Relaxed structures from a DFT study of interstitial H near the interface of monoclinic HfO2(001) on amorphous SiO2

They can include metastable forms and reference structures, such as a clean host or a free molecule. Learned potentials proposed many of the starting structures, and made any amorphous part.

A periodic cell (HHf50O178Si39, net moment 1 μB), relaxed in r2SCAN:
268
Lattice="11.4649 0 0 0.1224 11.5557 0 0 0 26.6217" pbc="T T T"
O 0.539 4.061 0.033
O 10.543 1.772 0.059
O 2.876 8.639 0.06
O 7.925 8.855 0.11
O 3.409 11.382 0.091
O 1.172 6.729 0.176
O 6.143 4.172 0.292
O 0.585 9.31 0.495
O 7.45 0.275 0.61
O 9.66 5.292 0.557
H 3.084 1.428 0.651
O 5.443 7.046 0.748
Hf 5.677 11.444 0.708
O 2.844 2.342 0.925
Hf 3.537 6.771 0.938
Hf 9.988 9.021 0.968
Hf 0.801 2.226 1.214
Hf 7.758 4.506 1.226
Hf 9.134 0.802 1.381
Hf 4.765 3.235 1.446
Hf 0.148 5.583 1.581
Hf 2.398 10.092 1.556
Hf 6.821 8 1.677
O 1.165 0.29 1.754
O 8.324 2.699 1.782
O 3.634 4.923 1.798
O 5.868 9.748 1.894
O 10.641 7.361 1.991
O 5.502 1.456 2.382
O 10.135 10.702 2.378
O 0.939 3.777 2.547
O 7.755 6.185 2.45
O 3.295 8.374 2.559
O 10.824 1.766 2.72
O 8.624 8.682 2.716
O 3.866 11.001 2.74
O 6.341 4.045 2.826
O 1.687 6.297 2.806
O 10.352 5.13 3.237
O 8.162 0.575 3.276
O 1.255 9.748 3.278
O 3.704 2.948 3.407
O 5.904 7.605 3.503
Hf 0.216 0.019 3.644
Hf 7.16 2.303 3.693
Hf 2.638 4.644 3.724
Hf 9.506 6.982 3.703
Hf 4.843 9.372 3.736
Hf 3.991 1.073 4.049
Hf 1.784 7.94 4.13
Hf 8.674 10.315 4.09
Hf 10.878 3.365 4.152
Hf 6.332 5.711 4.178
O 1.944 0.833 4.377
O 8.871 3.054 4.498
O 4.334 5.463 4.477
O 6.661 10.051 4.453
O 11.236 7.57 4.558
O 5.89 1.324 5.049
O 10.556 10.561 5.034
O 1.325 3.643 5.113
O 8.236 5.942 5.113
O 3.658 8.266 5.157
O 11.154 1.475 5.327
O 4.376 10.74 5.335
O 6.609 3.794 5.387
O 2.069 6.087 5.414
O 8.957 8.399 5.371
O 1.371 8.969 5.925
O 8.289 11.306 5.925
O 3.609 1.988 5.965
O 10.51 4.387 5.963
O 5.974 6.597 6.069
Hf 1.598 1.744 6.289
Hf 8.489 4.065 6.346
Hf 10.859 8.625 6.341
Hf 6.288 10.972 6.295
Hf 3.941 6.371 6.381
Hf 9.912 0.424 6.705
Hf 5.33 2.756 6.722
Hf 3.114 9.661 6.741
Hf 0.782 5.069 6.793
Hf 7.716 7.358 6.791
O 2.118 11.437 7.022
O 8.972 2.242 7.126
O 4.356 4.532 7.125
O 6.723 9.133 7.1
O 11.319 6.86 7.233
O 10.885 10.282 7.639
O 6.222 1.052 7.664
O 1.662 3.354 7.718
O 8.584 5.659 7.769
O 4.013 7.966 7.769
O 0.104 1.298 7.947
O 4.784 10.53 7.926
O 7.023 3.635 7.995
O 2.451 5.927 8.044
O 9.359 8.2 8.037
O 8.834 0.088 8.52
O 2.016 9.305 8.511
O 4.31 2.452 8.566
O 11.163 4.712 8.628
O 6.679 7.045 8.692
Hf 7.915 1.878 8.903
Hf 5.671 8.814 8.942
Hf 1.089 11.116 8.874
Hf 3.325 4.214 8.98
Hf 10.234 6.518 9.073
Hf 4.71 0.603 9.286
Hf 0.167 2.897 9.376
Hf 7.105 5.212 9.436
Hf 9.383 9.839 9.356
Hf 2.497 7.56 9.457
O 2.708 0.268 9.654
O 7.396 9.541 9.727
O 9.641 2.442 9.866
O 5.097 4.908 9.856
O 0.532 7.106 9.922
O 11.263 10.129 10.202
O 6.598 0.839 10.255
O 2.03 3.177 10.309
O 8.969 5.378 10.4
O 4.433 7.738 10.397
O 0.463 0.993 10.547
O 7.332 3.294 10.537
O 5.136 10.235 10.511
O 2.83 5.603 10.644
O 9.691 7.913 10.738
O 4.321 1.605 11.083
O 2.11 8.838 11.115
O 8.971 10.955 11.141
O 11.256 3.867 11.266
Hf 2.316 1.209 11.53
O 6.717 6.114 11.525
Hf 9.215 3.623 11.59
Hf 4.71 5.921 11.634
Hf 7.061 10.459 11.605
Hf 0.113 8.246 11.717
Hf 6.134 2.192 11.797
Hf 10.757 11.534 11.833
Hf 3.857 9.463 11.901
Hf 1.555 4.59 12.042
O 3.018 11.137 12.349
Hf 8.41 7.026 12.385
O 7.525 8.758 12.377
O 5.006 3.851 12.486
O 1.46 6.873 12.577
O 11.006 9.832 12.712
O 9.641 1.653 12.795
O 7.21 0.662 12.881
O 2.538 2.885 12.854
O 4.005 7.714 13.012
O 7.609 3.068 13.054
O 9.351 4.936 13.086
O 5.452 10.502 13.089
O 0.696 0.659 13.153
O 10.48 7.071 13.195
O 3.288 5.392 13.28
Si 3.998 3.098 13.547
O 4.777 1.591 13.619
Si 8.252 1.699 13.648
Si 2.713 6.883 13.598
O 0.476 4.78 13.671
Si 10.58 5.574 13.948
Si 5.026 0.039 14.247
O 1.593 9.821 14.273
O 8.048 6.913 14.363
Si 0.827 11.29 14.47
O 3.894 3.529 15.057
O 2.287 7.399 15.077
O 3.92 11.031 15.094
O 10.778 11.033 15.051
O 8.207 1.662 15.272
O 6.141 0.226 15.389
O 10.363 5.349 15.542
Si 1.589 8.793 15.542
O 8.931 9.121 15.5
O 1.514 0.409 15.726
Si 8.211 7.67 15.76
O 11.5 8.642 15.947
Si 10.32 9.774 15.978
Si 6.892 1.37 16.231
Si 2.892 11.114 16.322
O 6.003 2.726 16.423
O 6.761 7.846 16.435
Si 4.614 3.577 16.488
O 2.424 9.591 16.696
O 4.799 5.148 16.8
O 9.051 6.939 16.972
Si 10.238 5.851 17.072
O 3.537 2.96 17.51
O 0.176 6.518 17.53
O 10.165 10.311 17.478
O 3.405 0.31 17.592
O 7.202 0.769 17.698
O 4.564 7.69 17.683
Si 6.075 8.3 17.808
O 6.298 9.89 17.889
Si 4.206 6.125 17.955
O 2.627 5.938 18.14
O 9.96 4.721 18.247
Si 3.066 1.695 18.376
O 1.482 1.73 18.668
Si 7.012 11.081 18.72
Si 1.199 6.332 18.758
Si 10.031 10.573 19.049
O 6.646 7.681 19.214
O 4.974 5.647 19.294
O 10.729 0.359 19.403
O 8.443 10.686 19.389
O 1.325 7.703 19.584
O 3.947 1.749 19.715
Si 10.666 4.388 19.704
O 0.619 5.177 19.731
Si 0.352 1.474 19.805
O 10.719 9.36 19.883
O 5.926 11.409 19.866
O 10.968 2.828 19.956
Si 6.135 6.425 20.098
O 7.375 5.449 20.383
Si 0.703 8.895 20.447
O 1.779 10.117 20.389
Si 4.79 0.789 20.697
O 9.773 4.838 20.983
O 1.155 1.006 21.158
O 5.454 6.814 21.531
Si 2.152 11.229 21.514
O 3.758 11.513 21.521
O 5.788 1.687 21.579
Si 8.305 4.984 21.622
O 5.207 4.181 22
O 0.537 8.446 22.003
O 7.718 3.561 22.202
Si 6.207 2.98 22.436
Si 5.011 5.676 22.598
O 8.265 6.145 22.781
O 1.637 10.601 22.948
O 3.514 5.788 23.124
Si 0.698 9.296 23.367
O 5.955 5.785 23.912
O 10.723 9.758 23.908
O 5.991 2.493 23.971
Si 7.339 6.572 24.065
O 10.124 0.657 24.282
O 1.586 4.795 24.312
O 7.054 8.142 24.295
O 3.632 1.141 24.404
O 11.236 2.947 24.389
O 8.239 10.393 24.477
Si 3.137 5.101 24.553
O 1.317 8.401 24.565
O 10.595 5.434 24.757
Si 9.775 10.734 24.768
Si 4.687 2.301 24.907
O 3.874 3.689 24.885
Si 0.27 4.337 25.05
Si 2.619 0.162 25.227
Si 11.119 1.552 25.151
Si 7.233 9.415 25.305
O 8.078 6.024 25.413
O 1.182 1.025 25.536
O 3.471 6.083 25.741
O 5.91 10.219 25.73
Si 9.649 6.201 25.806
O 10.123 7.709 25.998
Si 1.369 8.216 26.17
O 5.118 1.82 26.404
O 9.958 10.738 26.384

A periodic cell (HHf50O178Si39, charge -1), relaxed in r2SCAN:
268
Lattice="11.4649 0 0 0.1224 11.5557 0 0 0 26.6217" pbc="T T T"
O 10.742 1.636 0.081
O 0.601 4.026 0.12
O 2.845 8.573 0.081
O 7.923 8.804 0.106
O 1.136 6.68 0.165
O 6.128 4.088 0.293
O 0.562 9.268 0.504
O 7.449 0.293 0.648
O 9.682 5.26 0.605
Hf 5.668 11.455 0.719
O 5.43 6.991 0.853
Hf 9.984 9.002 0.943
Hf 3.509 6.758 1.012
Hf 7.734 4.496 1.214
Hf 1.036 2.238 1.339
Hf 9.188 0.825 1.359
Hf 4.745 3.199 1.538
Hf 2.402 10.101 1.51
O 2.958 2.197 1.633
Hf 0.154 5.571 1.62
O 1.111 0.212 1.726
Hf 6.832 7.991 1.697
O 8.373 2.709 1.759
O 3.622 4.894 1.841
O 5.897 9.748 1.887
O 10.637 7.355 1.991
O 5.574 1.463 2.424
O 10.141 10.701 2.357
O 7.774 6.193 2.457
O 0.962 3.847 2.647
O 3.338 8.396 2.568
O 10.889 1.786 2.741
O 8.636 8.697 2.715
O 3.906 11.026 2.657
O 6.392 4.068 2.83
O 1.739 6.348 2.782
O 8.232 0.612 3.289
O 10.363 5.15 3.284
O 1.294 9.754 3.297
Hf 0.222 0.009 3.621
O 5.978 7.661 3.559
Hf 7.173 2.308 3.699
O 3.982 3.118 3.725
Hf 9.515 6.996 3.703
Hf 4.856 9.406 3.713
Hf 2.679 4.658 3.765
Hf 3.965 1.126 3.982
Hf 1.81 7.958 4.124
Hf 8.688 10.334 4.072
Hf 10.899 3.367 4.168
Hf 6.351 5.734 4.177
O 1.94 0.901 4.33
O 4.345 5.638 4.441
O 6.675 10.107 4.434
O 8.886 3.077 4.506
O 11.253 7.593 4.552
O 10.566 10.562 5.031
O 5.908 1.33 5.057
O 8.253 5.96 5.131
O 1.353 3.642 5.161
O 3.676 8.298 5.166
O 11.161 1.478 5.343
O 4.366 10.775 5.29
O 6.617 3.815 5.386
O 2.076 6.089 5.414
O 8.966 8.414 5.373
O 1.386 8.961 5.943
O 8.301 11.315 5.931
O 3.615 1.893 6.021
O 10.527 4.388 5.992
O 5.998 6.582 6.107
Hf 1.606 1.756 6.29
Hf 8.498 4.083 6.339
Hf 10.873 8.637 6.329
Hf 6.288 11.012 6.263
Hf 3.962 6.407 6.37
Hf 9.921 0.436 6.695
Hf 5.317 2.763 6.682
Hf 3.127 9.687 6.724
Hf 0.798 5.077 6.798
Hf 7.732 7.381 6.789
O 2.08 11.425 6.997
O 8.978 2.254 7.125
O 4.318 4.529 7.073
O 6.721 9.151 7.084
O 11.321 6.868 7.231
O 10.891 10.295 7.641
O 6.236 1.076 7.662
O 1.675 3.361 7.741
O 8.6 5.678 7.782
O 4.029 7.99 7.772
O 4.788 10.562 7.903
O 0.112 1.315 7.958
O 7.031 3.661 7.987
O 2.463 5.951 8.046
O 9.37 8.217 8.043
O 8.848 0.108 8.528
O 2.04 9.327 8.518
O 4.347 2.487 8.574
O 11.183 4.729 8.647
O 6.7 7.073 8.707
Hf 7.92 1.899 8.887
Hf 5.685 8.836 8.92
Hf 1.097 11.126 8.863
Hf 3.334 4.228 8.965
Hf 10.246 6.532 9.069
Hf 4.726 0.626 9.265
Hf 9.398 9.862 9.345
Hf 0.18 2.907 9.377
Hf 7.123 5.229 9.421
Hf 2.51 7.577 9.446
O 2.717 0.304 9.63
O 7.41 9.562 9.722
O 5.109 4.945 9.834
O 9.649 2.462 9.867
O 0.544 7.13 9.916
O 11.274 10.14 10.201
O 6.612 0.85 10.25
O 2.046 3.191 10.317
O 8.979 5.393 10.411
O 4.444 7.755 10.396
O 7.337 3.312 10.53
O 5.145 10.251 10.494
O 0.475 1.005 10.553
O 2.84 5.612 10.64
O 9.703 7.917 10.751
O 4.336 1.61 11.08
O 2.119 8.847 11.118
O 8.985 10.962 11.147
O 11.269 3.876 11.275
Hf 2.334 1.222 11.517
O 6.73 6.128 11.538
Hf 9.226 3.64 11.582
Hf 4.725 5.939 11.617
Hf 7.074 10.466 11.592
Hf 0.127 8.252 11.714
Hf 6.148 2.201 11.783
Hf 10.772 11.54 11.832
Hf 3.869 9.47 11.885
Hf 1.572 4.596 12.035
O 3.024 11.144 12.333
Hf 8.427 7.036 12.386
O 7.539 8.768 12.38
O 5.02 3.859 12.471
O 1.474 6.877 12.572
O 11.025 9.839 12.712
O 9.655 1.656 12.796
O 7.218 0.669 12.876
O 2.554 2.891 12.858
O 7.622 3.075 13.047
O 4.015 7.729 13.012
O 9.369 4.938 13.098
O 5.458 10.508 13.078
O 0.706 0.661 13.164
O 10.498 7.075 13.208
O 3.308 5.4 13.273
Si 4.017 3.111 13.538
O 4.795 1.603 13.617
Si 8.262 1.705 13.638
Si 2.728 6.888 13.59
O 0.501 4.787 13.677
Si 10.602 5.575 13.954
Si 5.035 0.047 14.233
O 1.604 9.814 14.275
O 8.073 6.921 14.377
Si 0.832 11.28 14.47
O 3.927 3.546 15.049
O 10.782 11.016 15.047
O 2.3 7.39 15.075
O 3.922 11.054 15.08
O 8.211 1.666 15.264
O 6.151 0.213 15.38
Si 1.608 8.784 15.541
O 10.392 5.338 15.554
O 8.944 9.11 15.563
O 1.51 0.39 15.74
Si 8.233 7.648 15.787
O 11.522 8.635 15.962
Si 10.343 9.769 15.997
Si 6.905 1.353 16.223
Si 2.903 11.107 16.317
O 6.004 2.699 16.441
Si 4.62 3.559 16.493
O 6.781 7.8 16.469
O 2.457 9.576 16.688
O 4.817 5.122 16.835
O 9.071 6.904 16.995
Si 10.265 5.822 17.09
O 3.521 2.936 17.489
O 10.227 10.343 17.487
O 3.421 0.292 17.593
O 0.196 6.497 17.555
O 7.238 0.739 17.679
O 4.578 7.666 17.706
Si 6.09 8.274 17.834
O 6.322 9.864 17.89
Si 4.221 6.101 17.985
O 2.643 5.909 18.168
O 9.994 4.686 18.266
Si 3.087 1.674 18.383
O 1.512 1.693 18.713
Si 7.047 11.058 18.708
Si 1.216 6.314 18.787
Si 10.068 10.561 19.063
O 4.989 5.631 19.326
O 6.648 7.671 19.252
O 8.474 10.658 19.378
O 10.748 0.344 19.462
O 1.354 7.683 19.61
O 4.004 1.748 19.696
Si 10.687 4.36 19.735
O 0.631 5.165 19.764
Si 0.39 1.443 19.863
O 10.743 9.328 19.869
O 5.972 11.403 19.854
O 11.015 2.807 20.001
Si 6.144 6.411 20.138
O 7.391 5.443 20.418
O 1.796 10.104 20.381
Si 0.723 8.881 20.465
Si 4.833 0.778 20.684
O 9.776 4.801 21.004
O 1.195 0.963 21.207
Si 2.211 11.18 21.536
O 3.811 11.486 21.486
O 5.824 1.669 21.578
O 5.461 6.786 21.571
Si 8.314 4.965 21.659
O 5.182 4.147 22.006
O 0.526 8.444 22.015
O 7.707 3.55 22.234
Si 6.198 2.961 22.456
Si 5.008 5.638 22.628
O 8.283 6.117 22.826
O 1.788 10.489 22.947
O 3.52 5.793 23.162
Si 0.718 9.312 23.376
O 10.744 9.871 23.835
O 5.975 5.686 23.926
O 5.959 2.462 23.984
Si 7.338 6.504 24.116
O 9.878 0.732 24.332
O 6.988 8.057 24.35
O 3.541 1.197 24.393
O 1.583 4.832 24.383
O 8.208 10.279 24.421
O 11.46 2.803 24.463
Si 3.137 5.132 24.606
O 1.264 8.388 24.583
Si 9.71 10.735 24.727
O 10.563 5.251 24.81
Si 4.652 2.312 24.922
O 3.876 3.718 24.922
O 0.958 0.379 25.05
Si 11.116 1.385 25.131
Si 0.319 4.24 25.13
Si 7.209 9.36 25.317
Si 2.479 0.718 25.534
O 8.082 5.947 25.457
O 3.495 6.106 25.787
Si 9.67 6.122 25.831
O 5.921 10.208 25.757
O 10.122 7.643 25.97
H 2.125 2.03 26.184
Si 1.341 8.172 26.182
O 9.911 10.685 26.34
O 4.997 1.788 26.425
O 3.275 11.238 26.563

A periodic cell (HHf50O178Si39, net moment 1 μB), relaxed in r2SCAN:
268
Lattice="11.4649 0 0 0.1224 11.5557 0 0 0 26.6217" pbc="T T T"
O 0.669 4.112 0.018
O 10.401 1.88 0.087
O 2.829 8.669 0.092
O 7.907 8.786 0.103
O 3.418 11.347 0.087
O 1.156 6.745 0.236
O 6.21 4.13 0.287
O 9.649 5.295 0.502
O 0.551 9.329 0.54
O 7.423 0.202 0.649
O 2.788 2.327 0.553
Hf 5.651 11.352 0.681
H 2.746 4.358 0.926
O 5.345 6.911 0.949
Hf 3.403 6.873 0.992
Hf 9.966 9.002 0.998
Hf 0.679 2.283 1.233
Hf 7.808 4.466 1.241
Hf 9.106 0.76 1.406
Hf 4.837 3.103 1.38
O 3.441 4.757 1.483
Hf 0.082 5.489 1.618
Hf 2.369 10.15 1.558
Hf 6.797 7.943 1.685
O 1.144 0.326 1.787
O 8.276 2.652 1.82
O 5.825 9.684 1.871
O 10.586 7.326 1.993
O 5.497 1.407 2.357
O 10.112 10.665 2.415
O 7.76 6.137 2.469
O 1.051 3.747 2.612
O 3.283 8.402 2.569
O 8.575 8.669 2.725
O 10.76 1.705 2.765
O 6.288 4.011 2.807
O 1.8 6.269 2.772
O 3.864 10.994 2.763
O 8.142 0.556 3.308
O 3.662 2.919 3.271
O 10.395 5.169 3.344
O 1.25 9.748 3.294
O 5.95 7.613 3.555
Hf 0.206 0.013 3.669
Hf 7.149 2.288 3.702
Hf 9.491 6.986 3.725
Hf 4.839 9.361 3.749
Hf 2.569 4.591 3.792
Hf 3.966 1.072 4.037
Hf 10.851 3.335 4.134
Hf 1.777 7.936 4.122
Hf 8.664 10.296 4.104
Hf 6.324 5.685 4.173
O 1.939 0.82 4.405
O 4.316 5.451 4.393
O 6.644 10.07 4.445
O 8.85 3.062 4.491
O 11.237 7.589 4.55
O 5.861 1.317 5.045
O 1.307 3.625 5.148
O 8.226 5.931 5.132
O 10.545 10.549 5.062
O 3.651 8.244 5.153
O 11.148 1.465 5.35
O 4.361 10.727 5.346
O 6.595 3.784 5.382
O 2.049 6.062 5.416
O 8.949 8.389 5.378
O 3.59 2.033 5.927
O 1.372 8.953 5.932
O 8.276 11.285 5.946
O 10.496 4.348 5.987
O 5.955 6.555 6.071
Hf 1.585 1.73 6.306
Hf 10.855 8.623 6.344
Hf 6.275 10.962 6.298
Hf 8.482 4.059 6.354
Hf 3.928 6.363 6.369
Hf 9.902 0.411 6.717
Hf 5.319 2.748 6.719
Hf 3.11 9.649 6.745
Hf 0.754 5.054 6.811
Hf 7.699 7.34 6.793
O 2.126 11.432 7.038
O 8.95 2.226 7.122
O 4.335 4.521 7.106
O 6.696 9.11 7.084
O 11.302 6.85 7.231
O 6.21 1.044 7.664
O 1.647 3.343 7.735
O 10.883 10.269 7.655
O 8.578 5.647 7.784
O 4.007 7.947 7.762
O 4.778 10.518 7.934
O 0.096 1.284 7.96
O 7.009 3.628 7.997
O 2.442 5.918 8.044
O 9.344 8.193 8.034
O 8.834 0.084 8.534
O 2.015 9.296 8.516
O 4.289 2.437 8.552
O 11.155 4.709 8.646
O 6.673 7.035 8.693
Hf 7.909 1.871 8.906
Hf 5.665 8.804 8.943
Hf 1.087 11.106 8.885
Hf 3.316 4.206 8.976
Hf 10.224 6.517 9.078
Hf 4.705 0.595 9.289
Hf 0.162 2.887 9.386
Hf 7.099 5.203 9.444
Hf 9.383 9.827 9.361
Hf 2.494 7.549 9.457
O 2.705 0.256 9.665
O 7.39 9.543 9.714
O 9.633 2.443 9.868
O 5.09 4.896 9.852
O 0.527 7.106 9.92
O 11.265 10.12 10.213
O 6.594 0.833 10.257
O 2.029 3.17 10.314
O 8.964 5.386 10.424
O 4.43 7.729 10.393
O 7.33 3.29 10.541
O 5.134 10.227 10.513
O 0.458 0.986 10.552
O 2.825 5.597 10.642
O 9.687 7.922 10.726
O 4.319 1.606 11.081
O 2.113 8.836 11.114
O 8.97 10.945 11.145
O 11.254 3.854 11.274
Hf 2.314 1.202 11.535
O 6.71 6.101 11.524
Hf 9.214 3.619 11.601
Hf 4.705 5.913 11.634
Hf 7.059 10.452 11.602
Hf 0.118 8.249 11.713
Hf 6.132 2.186 11.8
Hf 10.752 11.527 11.84
Hf 3.858 9.458 11.904
Hf 1.558 4.581 12.041
Hf 8.415 7.015 12.368
O 7.518 8.742 12.357
O 3.029 11.135 12.356
O 5.004 3.842 12.492
O 1.464 6.875 12.577
O 11.002 9.827 12.721
O 9.639 1.647 12.803
O 7.21 0.657 12.885
O 2.538 2.877 12.856
O 4.011 7.705 13.009
O 0.701 0.656 13.148
O 7.606 3.063 13.057
O 9.359 4.92 13.108
O 5.464 10.493 13.088
O 10.485 7.06 13.161
O 3.287 5.386 13.28
O 4.776 1.579 13.618
Si 3.997 3.085 13.55
Si 2.716 6.879 13.597
Si 8.249 1.695 13.655
O 0.485 4.776 13.668
Si 10.595 5.58 13.943
Si 5.035 0.028 14.247
O 8.078 6.922 14.349
O 1.602 9.821 14.268
Si 0.842 11.292 14.468
O 3.88 3.507 15.061
O 2.296 7.399 15.076
O 3.936 10.993 15.086
O 10.796 11.041 15.058
O 8.202 1.666 15.279
O 6.139 0.231 15.398
O 10.422 5.409 15.546
Si 1.595 8.791 15.536
O 8.944 9.134 15.513
O 1.543 0.416 15.71
Si 8.222 7.679 15.747
O 11.503 8.636 15.924
Si 10.337 9.78 15.985
Si 6.889 1.376 16.241
Si 2.908 11.108 16.311
O 5.995 2.731 16.431
O 6.758 7.867 16.384
Si 4.603 3.579 16.489
O 2.417 9.594 16.697
O 4.781 5.157 16.773
O 9.033 6.934 16.971
Si 10.257 5.887 17.079
O 3.53 2.969 17.522
O 10.213 10.315 17.488
O 3.44 0.313 17.565
O 0.15 6.607 17.591
O 4.571 7.713 17.645
O 7.204 0.779 17.71
Si 6.084 8.317 17.765
Si 4.201 6.151 17.92
O 6.314 9.904 17.863
O 2.62 5.993 18.104
O 10.013 4.711 18.213
Si 3.083 1.681 18.37
O 1.505 1.678 18.679
Si 7.028 11.076 18.72
Si 1.213 6.376 18.779
Si 10.06 10.569 19.062
O 6.673 7.684 19.154
O 4.97 5.671 19.258
O 10.741 0.356 19.443
O 8.464 10.674 19.376
O 3.974 1.727 19.699
Si 10.718 4.38 19.669
O 0.666 5.175 19.712
O 1.369 7.713 19.656
Si 0.384 1.458 19.833
O 11.017 2.827 19.947
O 10.759 9.362 19.895
O 5.942 11.374 19.878
Si 6.16 6.431 20.036
O 7.394 5.437 20.295
Si 0.737 8.92 20.498
O 1.817 10.14 20.46
Si 4.819 0.786 20.693
O 9.807 4.845 20.926
O 1.18 1.017 21.198
O 5.844 1.721 21.507
Si 8.336 5.01 21.538
O 5.512 6.834 21.477
O 3.676 0.002 21.574
Si 2.191 11.253 21.595
O 5.207 4.205 21.974
O 0.539 8.495 22.055
O 7.74 3.606 22.154
Si 6.236 3.013 22.37
Si 5.063 5.715 22.559
O 8.322 6.205 22.658
O 1.698 10.627 23.031
O 3.587 5.896 23.123
Si 0.725 9.351 23.415
O 6.048 5.803 23.841
O 6.029 2.483 23.897
O 10.75 9.832 23.949
Si 7.426 6.605 23.965
O 7.113 8.163 24.227
O 10.107 0.716 24.336
O 1.748 4.697 24.298
O 11.242 3.013 24.417
O 8.258 10.416 24.518
O 3.484 1.484 24.618
Si 3.242 5.228 24.568
O 1.301 8.422 24.606
O 10.765 5.529 24.758
Si 9.787 10.779 24.816
Si 4.786 2.455 24.908
O 4.157 3.934 24.965
Si 0.389 4.38 25.041
Si 11.052 1.647 25.215
O 8.187 6.042 25.28
Si 7.26 9.391 25.291
O 1.083 1.113 25.718
O 3.431 6.266 25.734
O 5.913 10.155 25.712
Si 9.723 6.233 25.766
Si 2.72 1.138 26.015
O 10.167 7.749 25.991
Si 1.309 8.226 26.205
O 5.231 1.811 26.361
O 9.948 10.769 26.436
